Relaxed structures from a DFT study of CH2CCH adsorbed on Si-terminated IrSi(011) (axes b < a < c)

They can include metastable forms and reference structures, such as a clean host or a free molecule. Learned potentials proposed many of the starting structures, and made any amorphous part.

A slab (C3H3Ir48Si48), relaxed in rev-vdW-DF2 with the first 48 atoms held:
102
Lattice="13.176 0 0 -5.5698 11.9409 0 0 0 22.5" pbc="T T F"
Si 6.923 2.416 6
Si -0.296 2.818 6
Si 2.237 5.401 6
Si 8.194 5.803 6
Si -2.449 8.386 6
Si 3.507 8.788 6
Si 6.04 11.371 6
Si -1.179 11.774 6
Ir 0.398 0.6 6.788
Ir 4.62 2.107 6.788
Ir 8.888 3.585 6.788
Ir -0.066 5.092 6.788
Ir 4.201 6.571 6.788
Ir 8.423 8.078 6.788
Ir -0.485 9.556 6.788
Ir 3.737 11.063 6.788
Ir 6.696 0.194 7.05
Ir 10.963 1.672 7.05
Ir 2.009 3.179 7.05
Ir 6.277 4.657 7.05
Ir -2.677 6.164 7.05
Ir 1.59 7.643 7.05
Ir 5.812 9.15 7.05
Ir -3.096 10.628 7.05
Si 2.703 0.961 7.837
Si 8.66 1.364 7.837
Si 11.193 3.947 7.837
Si 3.973 4.349 7.837
Si 6.506 6.932 7.837
Si -0.713 7.334 7.837
Si 1.82 9.917 7.837
Si 7.777 10.319 7.837
Si 12.434 0.724 8.916
Si 5.215 1.126 8.916
Si 7.747 3.709 8.916
Si 0.528 4.111 8.916
Si 3.061 6.694 8.916
Si 9.018 7.096 8.916
Si -1.625 9.68 8.916
Si 4.331 10.082 8.916
Ir 10.131 0.415 9.704
Ir 1.222 1.894 9.704
Ir 5.444 3.401 9.704
Ir 9.712 4.879 9.704
Ir 0.758 6.386 9.704
Ir 5.025 7.864 9.704
Ir -3.929 9.371 9.704
Ir 0.339 10.849 9.704
Ir 7.517 1.496 9.912
Ir -1.374 2.975 9.91
Ir 7.12 5.962 9.896
Ir -1.853 7.464 9.914
Ir 2.424 8.941 9.903
Ir 6.635 10.448 9.907
Ir 3.332 0.025 9.958
Ir 2.828 4.49 9.951
Si 3.509 2.303 10.74
Si 9.502 2.646 10.722
Si -1.175 5.247 10.74
Si 4.843 5.633 10.696
Si 7.313 8.234 10.738
Si 0.131 8.613 10.721
Si 2.617 11.218 10.735
Si -4.551 11.602 10.694
Si 0.113 2.07 11.895
Si 6.09 2.441 11.878
Si 8.607 5.081 11.869
Si 1.417 5.412 11.869
Si 3.893 8.082 11.877
Si -3.256 8.39 11.881
Si -0.798 11.02 11.87
Si 5.189 11.387 11.861
Ir 10.954 1.794 12.546
Ir 6.305 4.802 12.521
Ir 1.586 7.761 12.544
Ir -3.13 10.719 12.528
Ir 6.809 0.238 12.578
Ir 2.147 3.202 12.646
Ir -2.531 6.196 12.596
Ir 5.936 9.18 12.579
Ir 3.66 5.806 12.713
Ir 7.415 11.739 12.696
Ir 4.111 1.228 12.767
Ir 8.347 2.828 12.773
Ir -0.511 4.266 12.793
Ir 7.979 7.257 12.781
Ir -1.012 8.788 12.778
Ir 3.276 10.257 12.795
Si 9.07 0.603 13.408
Si 10.325 3.977 13.41
Si -0.279 6.552 13.418
Si 5.629 6.964 13.395
Si 8.195 9.531 13.412
Si 0.949 9.957 13.415
Si 1.739 0.838 13.546
Si 4.496 3.69 13.478
C 2.593 2.528 14.563
C 4.023 2.401 14.697
C 1.633 1.743 15.303
H 0.608 2.124 15.347
H 4.505 1.944 15.568
H 1.974 1.211 16.201

A slab (C3H3Ir48Si48), relaxed in rev-vdW-DF2 with the first 48 atoms held:
102
Lattice="13.176 0 0 -5.5698 11.9409 0 0 0 22.5" pbc="T T F"
Si 6.923 2.416 6
Si -0.296 2.818 6
Si 2.237 5.401 6
Si 8.194 5.803 6
Si -2.449 8.386 6
Si 3.507 8.788 6
Si 6.04 11.371 6
Si -1.179 11.774 6
Ir 0.398 0.6 6.788
Ir 4.62 2.107 6.788
Ir 8.888 3.585 6.788
Ir -0.066 5.092 6.788
Ir 4.201 6.571 6.788
Ir 8.423 8.078 6.788
Ir -0.485 9.556 6.788
Ir 3.737 11.063 6.788
Ir 6.696 0.194 7.05
Ir 10.963 1.672 7.05
Ir 2.009 3.179 7.05
Ir 6.277 4.657 7.05
Ir -2.677 6.164 7.05
Ir 1.59 7.643 7.05
Ir 5.812 9.15 7.05
Ir -3.096 10.628 7.05
Si 2.703 0.961 7.837
Si 8.66 1.364 7.837
Si 11.193 3.947 7.837
Si 3.973 4.349 7.837
Si 6.506 6.932 7.837
Si -0.713 7.334 7.837
Si 1.82 9.917 7.837
Si 7.777 10.319 7.837
Si 12.434 0.724 8.916
Si 5.215 1.126 8.916
Si 7.747 3.709 8.916
Si 0.528 4.111 8.916
Si 3.061 6.694 8.916
Si 9.018 7.096 8.916
Si -1.625 9.68 8.916
Si 4.331 10.082 8.916
Ir 10.131 0.415 9.704
Ir 1.222 1.894 9.704
Ir 5.444 3.401 9.704
Ir 9.712 4.879 9.704
Ir 0.758 6.386 9.704
Ir 5.025 7.864 9.704
Ir -3.929 9.371 9.704
Ir 0.339 10.849 9.704
Ir 7.517 1.5 9.908
Ir -1.38 2.967 9.901
Ir 2.843 4.488 9.916
Ir -1.855 7.468 9.899
Ir 2.423 8.938 9.909
Ir 6.636 10.476 9.929
Ir -2.26 11.926 9.905
Ir 7.14 5.997 9.999
Si 3.509 2.268 10.731
Si 9.501 2.635 10.719
Si -1.166 5.242 10.718
Si 7.322 8.294 10.674
Si 0.121 8.616 10.718
Si 2.621 11.22 10.719
Si -4.536 11.601 10.713
Si 4.83 5.61 10.755
Si 0.084 2.099 11.873
Si 6.09 2.437 11.89
Si 8.546 4.993 11.877
Si 1.406 5.414 11.87
Si 3.876 8.012 11.881
Si -3.323 8.398 11.882
Si -0.813 11.032 11.873
Si 5.203 11.373 11.859
Ir 10.948 1.779 12.54
Ir -2.558 6.168 12.502
Ir 1.556 7.764 12.548
Ir 5.917 9.144 12.49
Ir 6.813 0.214 12.56
Ir 2.13 3.208 12.575
Ir 6.224 4.727 12.628
Ir -3.123 10.738 12.551
Ir 7.893 7.134 12.695
Ir 7.434 11.775 12.727
Ir 4.149 1.264 12.765
Ir 8.345 2.792 12.781
Ir -0.523 4.269 12.786
Ir 3.623 5.791 12.77
Ir -1.059 8.784 12.763
Ir 3.271 10.225 12.758
Si 9.071 0.557 13.402
Si 1.81 0.985 13.401
Si 4.37 3.533 13.439
Si 10.326 3.959 13.4
Si -0.321 6.557 13.386
Si 0.924 9.944 13.395
Si 8.172 9.632 13.487
Si 5.561 6.885 13.57
C 7.591 8.277 14.636
C 6.085 8.351 14.573
C 8.337 7.13 14.963
H 9.419 7.203 15.081
H 5.54 8.937 15.321
H 7.852 6.275 15.445

A slab (C3H3Ir48Si48), relaxed in rev-vdW-DF2 with the first 48 atoms held:
102
Lattice="13.176 0 0 -5.5698 11.9409 0 0 0 22.5" pbc="T T F"
Si 6.923 2.416 6
Si -0.296 2.818 6
Si 2.237 5.401 6
Si 8.194 5.803 6
Si -2.449 8.386 6
Si 3.507 8.788 6
Si 6.04 11.371 6
Si -1.179 11.774 6
Ir 0.398 0.6 6.788
Ir 4.62 2.107 6.788
Ir 8.888 3.585 6.788
Ir -0.066 5.092 6.788
Ir 4.201 6.571 6.788
Ir 8.423 8.078 6.788
Ir -0.485 9.556 6.788
Ir 3.737 11.063 6.788
Ir 6.696 0.194 7.05
Ir 10.963 1.672 7.05
Ir 2.009 3.179 7.05
Ir 6.277 4.657 7.05
Ir -2.677 6.164 7.05
Ir 1.59 7.643 7.05
Ir 5.812 9.15 7.05
Ir -3.096 10.628 7.05
Si 2.703 0.961 7.837
Si 8.66 1.364 7.837
Si 11.193 3.947 7.837
Si 3.973 4.349 7.837
Si 6.506 6.932 7.837
Si -0.713 7.334 7.837
Si 1.82 9.917 7.837
Si 7.777 10.319 7.837
Si 12.434 0.724 8.916
Si 5.215 1.126 8.916
Si 7.747 3.709 8.916
Si 0.528 4.111 8.916
Si 3.061 6.694 8.916
Si 9.018 7.096 8.916
Si -1.625 9.68 8.916
Si 4.331 10.082 8.916
Ir 10.131 0.415 9.704
Ir 1.222 1.894 9.704
Ir 5.444 3.401 9.704
Ir 9.712 4.879 9.704
Ir 0.758 6.386 9.704
Ir 5.025 7.864 9.704
Ir -3.929 9.371 9.704
Ir 0.339 10.849 9.704
Ir 7.523 1.505 9.913
Ir -1.377 2.972 9.909
Ir 2.837 4.484 9.909
Ir 7.109 5.948 9.903
Ir -1.852 7.475 9.905
Ir 2.431 8.947 9.91
Ir 6.64 10.46 9.949
Ir -2.255 11.93 9.9
Si 3.513 2.269 10.745
Si 9.507 2.647 10.743
Si -1.174 5.252 10.732
Si 4.826 5.632 10.739
Si 7.314 8.243 10.72
Si 0.128 8.624 10.727
Si 2.625 11.227 10.735
Si -4.526 11.598 10.715
Si 0.105 2.137 11.88
Si 6.133 2.492 11.89
Si 8.58 5.1 11.878
Si 1.439 5.456 11.874
Si 3.947 8.07 11.903
Si -3.28 8.473 11.907
Si -0.773 11.094 11.875
Si 5.233 11.44 11.859
Ir 6.846 0.273 12.59
Ir 10.977 1.836 12.586
Ir 2.151 3.245 12.593
Ir 6.273 4.828 12.601
Ir -2.539 6.247 12.55
Ir 1.604 7.808 12.554
Ir 5.947 9.231 12.624
Ir -3.079 10.797 12.57
Ir 7.973 7.281 12.711
Ir 7.48 11.807 12.717
Ir 4.194 1.337 12.801
Ir 8.374 2.867 12.807
Ir -0.5 4.325 12.802
Ir 3.664 5.84 12.757
Ir -1.012 8.841 12.785
Ir 3.306 10.281 12.789
Si 9.098 0.622 13.41
Si 1.843 1.016 13.415
Si 4.406 3.616 13.42
Si 10.347 4.036 13.407
Si -0.281 6.61 13.395
Si 0.967 9.995 13.404
Si 5.643 6.973 13.613
Si 8.262 9.608 13.586
C 6.174 9.008 14.718
H 4.23 8.162 15.221
C 7.373 9.461 15.198
C 5.311 7.954 15.275
H 5.61 7.541 16.249
H 7.665 9.436 16.253

A slab (C3H3Ir48Si48), relaxed in rev-vdW-DF2 with the first 48 atoms held:
102
Lattice="13.176 0 0 -5.5698 11.9409 0 0 0 22.5" pbc="T T F"
Si 6.923 2.416 6
Si -0.296 2.818 6
Si 2.237 5.401 6
Si 8.194 5.803 6
Si -2.449 8.386 6
Si 3.507 8.788 6
Si 6.04 11.371 6
Si -1.179 11.774 6
Ir 0.398 0.6 6.788
Ir 4.62 2.107 6.788
Ir 8.888 3.585 6.788
Ir -0.066 5.092 6.788
Ir 4.201 6.571 6.788
Ir 8.423 8.078 6.788
Ir -0.485 9.556 6.788
Ir 3.737 11.063 6.788
Ir 6.696 0.194 7.05
Ir 10.963 1.672 7.05
Ir 2.009 3.179 7.05
Ir 6.277 4.657 7.05
Ir -2.677 6.164 7.05
Ir 1.59 7.643 7.05
Ir 5.812 9.15 7.05
Ir -3.096 10.628 7.05
Si 2.703 0.961 7.837
Si 8.66 1.364 7.837
Si 11.193 3.947 7.837
Si 3.973 4.349 7.837
Si 6.506 6.932 7.837
Si -0.713 7.334 7.837
Si 1.82 9.917 7.837
Si 7.777 10.319 7.837
Si 12.434 0.724 8.916
Si 5.215 1.126 8.916
Si 7.747 3.709 8.916
Si 0.528 4.111 8.916
Si 3.061 6.694 8.916
Si 9.018 7.096 8.916
Si -1.625 9.68 8.916
Si 4.331 10.082 8.916
Ir 10.131 0.415 9.704
Ir 1.222 1.894 9.704
Ir 5.444 3.401 9.704
Ir 9.712 4.879 9.704
Ir 0.758 6.386 9.704
Ir 5.025 7.864 9.704
Ir -3.929 9.371 9.704
Ir 0.339 10.849 9.704
Ir 7.519 1.506 9.912
Ir -1.379 2.971 9.911
Ir -1.853 7.47 9.91
Ir 2.425 8.942 9.908
Ir 6.636 10.459 9.905
Ir -2.262 11.934 9.914
Ir 2.853 4.519 9.961
Ir 7.124 5.959 9.968
Si 3.513 2.268 10.728
Si 9.508 2.644 10.721
Si -1.192 5.256 10.734
Si 4.859 5.647 10.688
Si 7.294 8.269 10.733
Si 0.125 8.618 10.732
Si 2.626 11.223 10.724
Si -4.556 11.6 10.741
Si 0.056 2.09 11.883
Si 6.078 2.481 11.895
Si 8.593 5.09 11.867
Si 1.37 5.423 11.86
Si 3.908 8.051 11.881
Si -3.252 8.447 11.886
Si -0.8 11.045 11.874
Si 5.226 11.422 11.875
Ir 2.103 3.192 12.536
Ir 1.584 7.769 12.548
Ir 6.82 0.249 12.554
Ir 10.944 1.808 12.584
Ir 6.311 4.787 12.642
Ir -2.558 6.229 12.587
Ir 5.928 9.221 12.584
Ir -3.104 10.775 12.588
Ir 3.616 5.741 12.661
Ir 4.168 1.289 12.772
Ir 8.358 2.827 12.762
Ir -0.535 4.295 12.789
Ir 7.967 7.283 12.751
Ir -1.016 8.812 12.796
Ir 3.284 10.25 12.775
Ir 7.456 11.788 12.787
Si 9.069 0.587 13.404
Si 1.814 1.014 13.422
Si 10.319 4.004 13.411
Si -0.299 6.577 13.419
Si 8.191 9.552 13.414
Si 0.962 9.973 13.397
Si 5.658 7.066 13.522
Si 4.248 3.509 13.566
C 4.583 6.013 14.613
C 5.249 4.662 14.655
C 6.629 4.479 14.885
H 7.011 3.467 15.047
H 7.224 5.283 15.33
H 3.865 6.295 15.391

A slab (C3H3Ir48Si48), relaxed in rev-vdW-DF2 with the first 48 atoms held:
102
Lattice="13.176 0 0 -5.5698 11.9409 0 0 0 22.5" pbc="T T F"
Si 6.923 2.416 6
Si -0.296 2.818 6
Si 2.237 5.401 6
Si 8.194 5.803 6
Si -2.449 8.386 6
Si 3.507 8.788 6
Si 6.04 11.371 6
Si -1.179 11.774 6
Ir 0.398 0.6 6.788
Ir 4.62 2.107 6.788
Ir 8.888 3.585 6.788
Ir -0.066 5.092 6.788
Ir 4.201 6.571 6.788
Ir 8.423 8.078 6.788
Ir -0.485 9.556 6.788
Ir 3.737 11.063 6.788
Ir 6.696 0.194 7.05
Ir 10.963 1.672 7.05
Ir 2.009 3.179 7.05
Ir 6.277 4.657 7.05
Ir -2.677 6.164 7.05
Ir 1.59 7.643 7.05
Ir 5.812 9.15 7.05
Ir -3.096 10.628 7.05
Si 2.703 0.961 7.837
Si 8.66 1.364 7.837
Si 11.193 3.947 7.837
Si 3.973 4.349 7.837
Si 6.506 6.932 7.837
Si -0.713 7.334 7.837
Si 1.82 9.917 7.837
Si 7.777 10.319 7.837
Si 12.434 0.724 8.916
Si 5.215 1.126 8.916
Si 7.747 3.709 8.916
Si 0.528 4.111 8.916
Si 3.061 6.694 8.916
Si 9.018 7.096 8.916
Si -1.625 9.68 8.916
Si 4.331 10.082 8.916
Ir 10.131 0.415 9.704
Ir 1.222 1.894 9.704
Ir 5.444 3.401 9.704
Ir 9.712 4.879 9.704
Ir 0.758 6.386 9.704
Ir 5.025 7.864 9.704
Ir -3.929 9.371 9.704
Ir 0.339 10.849 9.704
Ir 7.52 1.502 9.909
Ir -1.375 2.971 9.908
Ir 2.838 4.49 9.897
Ir 7.109 5.958 9.911
Ir -1.852 7.473 9.909
Ir 2.424 8.941 9.912
Ir -2.244 11.934 9.881
Ir 6.658 10.493 9.968
Si 3.518 2.268 10.722
Si 9.5 2.65 10.732
Si -1.175 5.253 10.722
Si 4.817 5.628 10.746
Si 7.324 8.23 10.734
Si 0.13 8.616 10.728
Si 2.611 11.226 10.728
Si -4.511 11.613 10.688
Si 0.108 2.06 11.916
Si 6.12 2.476 11.887
Si 8.57 5.088 11.88
Si 1.435 5.456 11.873
Si 3.869 8.06 11.881
Si -3.291 8.437 11.916
Si -0.794 11.058 11.869
Si 5.171 11.392 11.856
Ir 2.146 3.234 12.515
Ir 5.921 9.16 12.498
Ir -3.123 10.779 12.455
Ir 6.82 0.256 12.579
Ir 10.954 1.801 12.555
Ir 6.266 4.805 12.593
Ir -2.545 6.218 12.559
Ir 1.572 7.788 12.587
Ir 7.397 11.701 12.729
Ir 4.172 1.295 12.771
Ir 8.358 2.848 12.793
Ir -0.504 4.279 12.766
Ir 3.659 5.829 12.797
Ir 7.977 7.278 12.793
Ir -1.035 8.818 12.769
Ir 3.274 10.262 12.781
Si 9.071 0.607 13.411
Si 4.373 3.579 13.405
Si 10.342 4.003 13.391
Si -0.302 6.567 13.4
Si 5.636 6.998 13.437
Si 0.936 9.98 13.414
Si 1.897 1.003 13.531
Si 8.168 9.522 13.601
C -5.237 11.715 14.765
C 0.956 0.998 15.248
H 0.335 1.905 15.198
C 8.045 10.427 15.212
H 1.538 0.926 16.177
H 8.13 10.154 16.27
